Relaxed crystal structures

LuAl3(BO3)4 (R32), relaxed in r2SCAN:
{"group": "R32", "cell": {"a": 9.261, "c": 7.191}, "sites": [["Lu", "3a", 0, 0, 0], ["Al", "9d", 0.4443, 0, 0], ["B", "3b", 0, 0, 0.5], ["B", "9e", 0.5561, 0, 0.5], ["O", "9e", 0.1488, 0, 0.5], ["O", "9e", 0.408, 0, 0.5], ["O", "18f", 0.0327, 0.817, 0.1864]]}

ScAl3(BO3)4 (R32), relaxed in r2SCAN:
{"group": "R32", "cell": {"a": 9.207, "c": 7.122}, "sites": [["Sc", "3a", 0, 0, 0], ["Al", "9d", 0.4447, 0, 0], ["B", "3b", 0, 0, 0.5], ["B", "9e", 0.554, 0, 0.5], ["O", "9e", 0.1489, 0, 0.5], ["O", "9e", 0.4063, 0, 0.5], ["O", "18f", 0.0315, 0.8196, 0.1823]]}

BeAl3ZrO3(BO3)3 (R32), relaxed in r2SCAN:
{"group": "R32", "cell": {"a": 9.323, "c": 7.111}, "sites": [["Zr", "3a", 0, 0, 0], ["Al", "9d", 0.4373, 0, 0], ["Be", "3b", 0, 0, 0.5], ["B", "9e", 0.5573, 0, 0.5], ["O", "9e", 0.1627, 0, 0.5], ["O", "9e", 0.4135, 0, 0.5], ["O", "18f", 0.0327, 0.8213, 0.1777]]}

BeAl3ThO3(BO3)3 (R32), relaxed in r2SCAN:
{"group": "R32", "cell": {"a": 9.475, "c": 7.221}, "sites": [["Th", "3a", 0, 0, 0], ["Al", "9d", 0.437, 0, 0], ["Be", "3b", 0, 0, 0.5], ["B", "9e", 0.5631, 0, 0.5], ["O", "9e", 0.1637, 0, 0.5], ["O", "9e", 0.4185, 0, 0.5], ["O", "18f", 0.0366, 0.8142, 0.1868]]}

InAl3(BO3)4 (R32), relaxed in r2SCAN:
{"group": "R32", "cell": {"a": 9.243, "c": 7.127}, "sites": [["In", "3a", 0, 0, 0], ["Al", "9d", 0.4439, 0, 0], ["B", "3b", 0, 0, 0.5], ["B", "9e", 0.554, 0, 0.5], ["O", "9e", 0.1487, 0, 0.5], ["O", "9e", 0.4068, 0, 0.5], ["O", "18f", 0.0324, 0.8179, 0.1829]]}

TlAl3(BO3)4 (R32), relaxed in r2SCAN:
{"group": "R32", "cell": {"a": 9.299, "c": 7.167}, "sites": [["Tl", "3a", 0, 0, 0], ["Al", "9d", 0.4429, 0, 0], ["B", "3b", 0, 0, 0.5], ["B", "9e", 0.5546, 0, 0.5], ["O", "9e", 0.1485, 0, 0.5], ["O", "9e", 0.4077, 0, 0.5], ["O", "18f", 0.0333, 0.8147, 0.1863]]}
